Relaxed structures: Pm-3n Mo3Si(110) on F-43m AlAs(110)

2 cells of Mo3Si(110) on 3 of AlAs(110), with [1-10] along [1-1-2]; the film is strained by +0.5% and +0.5% in the plane and −0.2% along its normal. The learned potential PET-MAD placed the film on the substrate, for up to three pairs of terminations. DFT then relaxed up to 6 Å on each side of the interface, with the rest of the substrate held and the rest of the film rigid, and the same atoms of each slab alone.

The strained slab of Pm-3n Mo3Si(110) alone (48 Mo and 16 Si atoms), relaxed in r2SCAN+rVV10:
64
Lattice="4.0073 5.6672 0 -8.0146 5.6672 0 0 0 25.6" pbc="T T F"
Mo 1.351 2.792 6.513
Mo -2.734 5.59 6.519
Mo 0.58 5.997 6.519
Mo -3.569 8.897 6.512
Mo -1.095 1.575 7.423
Mo -3.1 2.988 7.428
Mo -5.106 4.399 7.42
Mo -7.103 5.824 7.427
Mo 2.383 4.357 7.983
Mo -0.545 4.464 7.965
Mo -1.643 7.165 7.965
Mo -4.561 7.287 7.975
Si 0.923 2.293 9.024
Si -3.087 5.117 9.036
Si 0.9 6.52 9.032
Si -3.103 9.343 9.025
Mo -1.555 3.035 9.811
Mo 3.387 5.781 9.82
Mo -5.566 5.861 9.815
Mo -0.636 8.598 9.807
Mo 0.91 4.403 10.684
Mo -1.092 5.82 10.683
Mo -3.098 7.236 10.685
Mo -5.101 8.655 10.684
Mo 0.402 1.556 11.543
Mo -3.607 4.386 11.541
Mo 1.42 7.253 11.542
Mo -2.586 10.083 11.541
Si -1.093 3.695 12.4
Si 2.915 5.111 12.402
Si -5.1 6.528 12.4
Si -1.093 7.945 12.402
Mo 1.412 2.985 13.264
Mo -2.595 5.819 13.264
Mo 0.409 5.819 13.263
Mo -3.598 8.653 13.263
Mo -1.093 1.569 14.125
Mo -3.096 2.987 14.125
Mo -5.1 4.403 14.125
Mo -7.103 5.82 14.125
Mo -0.59 4.403 14.99
Mo 2.413 4.401 14.99
Mo -4.597 7.236 14.99
Mo -1.594 7.234 14.99
Si 0.907 6.52 15.849
Si -3.1 9.354 15.849
Si 0.918 2.288 15.851
Si -3.09 5.122 15.851
Mo -1.646 2.913 16.671
Mo -5.654 5.747 16.671
Mo 3.468 5.894 16.67
Mo -0.539 8.727 16.67
Mo 0.915 4.402 17.526
Mo -1.09 5.819 17.527
Mo -3.092 7.235 17.526
Mo -5.098 8.652 17.527
Mo 0.476 1.657 18.458
Mo -3.531 4.491 18.458
Mo 1.355 7.147 18.459
Mo -2.652 9.981 18.459
Si -1.136 3.626 19.036
Si 2.966 5.171 19.04
Si -5.143 6.46 19.036
Si -1.041 8.005 19.04

The interface (27 Al, 27 As, 48 Mo and 16 Si atoms), relaxed in r2SCAN+rVV10:
118
Lattice="4.0073 5.6672 0 -8.0146 5.6672 0 0 0 44.8" pbc="T T F"
As -2.008 4.08 7.026
As 2 4.08 7.026
As -2.008 9.747 7.026
Al -4.011 5.238 7.705
Al -0.003 5.238 7.705
Al -4.011 10.905 7.705
Al -2.003 2.849 9.148
Al 2.004 2.848 9.148
Al -2.003 8.516 9.148
As -0.001 1.425 9.261
As -4.008 7.093 9.261
As -0.001 7.093 9.261
As -2.003 4.222 11.225
As 2.005 4.222 11.225
As -2.003 9.889 11.225
Al -4.006 5.652 11.264
Al 0.001 5.652 11.264
Al -4.006 11.32 11.264
As 0 1.417 13.247
Al -2.004 2.834 13.247
Al 2.004 2.834 13.247
As -4.007 7.084 13.247
As 0 7.084 13.247
Al -2.004 8.501 13.247
Al 0 0 15.251
As -6.011 4.25 15.251
As -2.004 4.25 15.251
As 2.004 4.25 15.251
Al -4.007 5.667 15.251
Al 0 5.667 15.251
As 0 1.417 17.254
Al -2.004 2.834 17.254
Al 2.004 2.834 17.254
As -4.007 7.084 17.254
As 0 7.084 17.254
Al -2.004 8.501 17.254
Al -4.009 11.245 19.143
As -5.945 4.289 19.217
As 1.971 4.263 19.238
As -2.022 4.202 19.341
Al -3.946 5.709 19.293
Al -0.04 5.654 19.25
As -0.054 1.408 20.995
Al -6.024 8.416 21.143
Al -1.878 8.542 21.196
As 0.007 6.974 21.31
As -3.904 7.205 21.266
Al -2.017 2.821 21.444
As -5.629 4.487 23.09
Al -7.6 6.128 23.135
Al -0.337 5.842 23.516
As 1.588 2.771 23.618
Al -4.487 6.846 23.673
As -1.831 3.778 23.85
Si 2.367 5.433 24.5
Si -1.653 8.082 24.574
Mo -0.263 2.004 25.199
Mo -4.035 4.635 25.154
Mo 0.8 7.406 25.189
Mo -3.275 10.12 25.163
Mo -3.666 7.407 26.132
Mo -5.662 8.835 26.051
Mo 0.331 4.63 26.169
Mo -1.661 5.977 26.164
Mo -6.224 5.986 26.812
Mo -2.203 3.181 26.912
Mo 2.875 6.061 26.917
Mo -1.143 8.91 26.899
Si 0.339 2.452 27.741
Si -3.719 5.286 27.771
Si 0.341 6.747 27.761
Si -3.668 9.569 27.776
Mo -1.172 4.58 28.634
Mo 1.837 4.601 28.62
Mo -5.197 7.413 28.615
Mo -2.172 7.434 28.623
Mo -1.674 1.761 29.478
Mo -3.678 3.178 29.489
Mo -5.685 4.603 29.488
Mo -7.681 6.013 29.48
Mo 0.832 3.176 30.337
Mo -3.175 6.01 30.337
Mo -0.167 6.009 30.337
Mo -4.174 8.843 30.337
Si -1.672 3.884 31.199
Si 2.336 5.301 31.2
Si -5.679 6.718 31.199
Si -1.671 8.134 31.2
Mo -0.168 1.759 32.062
Mo -4.176 4.593 32.062
Mo 0.833 7.427 32.061
Mo -3.174 10.261 32.061
Mo 0.346 4.604 32.912
Mo -1.665 6.025 32.912
Mo -3.661 7.438 32.912
Mo -5.672 8.859 32.912
Mo -2.167 3.18 33.755
Mo -6.175 6.014 33.755
Mo 2.827 5.996 33.797
Mo -1.181 8.83 33.797
Si 0.349 2.491 34.606
Si -3.658 5.325 34.606
Si 0.346 6.736 34.614
Si -3.662 9.57 34.614
Mo -1.118 4.667 35.455
Mo -5.126 7.501 35.455
Mo 1.818 4.566 35.617
Mo -2.189 7.399 35.617
Mo -1.658 1.811 36.248
Mo -5.665 4.644 36.248
Mo -3.623 3.203 36.251
Mo -7.63 6.037 36.251
Mo -0.125 6.063 37.11
Mo -4.133 8.897 37.11
Mo 0.715 3.007 37.176
Mo -3.292 5.84 37.176
Si -1.616 3.955 37.87
Si -5.624 6.789 37.87

The strained slab of Pm-3n Mo3Si(110) alone (48 Mo and 16 Si atoms), relaxed in r2SCAN+rVV10:
64
Lattice="4.0073 5.6672 0 -8.0146 5.6672 0 0 0 26.88" pbc="T T F"
Si 2.426 5.361 6.776
Si -1.581 8.194 6.776
Mo 0.731 7.213 7.448
Mo -3.277 10.047 7.448
Mo -0.093 1.8 7.509
Mo -4.1 4.634 7.509
Mo 0.418 4.605 8.394
Mo -1.624 6.049 8.394
Mo -3.589 7.438 8.394
Mo -5.632 8.883 8.394
Mo -2.143 3.15 8.972
Mo -6.15 5.983 8.972
Mo 2.936 6.083 9.176
Mo -1.071 8.916 9.176
Si 0.379 2.466 10.025
Si -3.628 5.3 10.025
Si 0.396 6.74 10.027
Si -3.612 9.573 10.027
Mo -1.154 4.549 10.839
Mo -5.161 7.382 10.839
Mo 1.888 4.6 10.894
Mo -2.119 7.433 10.894
Mo -1.634 1.756 11.729
Mo -3.627 3.165 11.728
Mo -5.641 4.59 11.729
Mo -7.634 5.999 11.728
Mo 0.864 3.155 12.578
Mo -3.143 5.989 12.578
Mo -0.135 5.988 12.578
Mo -4.142 8.822 12.578
Si -1.639 3.863 13.439
Si 2.368 5.28 13.44
Si -5.647 6.697 13.439
Si -1.639 8.113 13.44
Mo -0.136 1.738 14.302
Mo -4.143 4.572 14.302
Mo 0.866 7.406 14.302
Mo -3.142 10.239 14.302
Mo 0.378 4.583 15.152
Mo -1.632 6.004 15.153
Mo -3.629 7.417 15.152
Mo -5.64 8.838 15.153
Mo -2.135 3.159 15.995
Mo -6.142 5.993 15.995
Mo 2.859 5.975 16.037
Mo -1.148 8.809 16.037
Si 0.381 2.47 16.846
Si -3.626 5.304 16.846
Si 0.378 6.715 16.855
Si -3.63 9.549 16.855
Mo -1.086 4.646 17.695
Mo -5.094 7.48 17.695
Mo 1.851 4.544 17.858
Mo -2.157 7.378 17.858
Mo -1.626 1.79 18.488
Mo -3.591 3.182 18.491
Mo -5.633 4.623 18.488
Mo -7.598 6.016 18.491
Mo 0.747 2.986 19.417
Mo -3.26 5.819 19.417
Mo -0.093 6.042 19.351
Mo -4.1 8.876 19.351
Si -1.584 3.934 20.11
Si -5.591 6.768 20.11
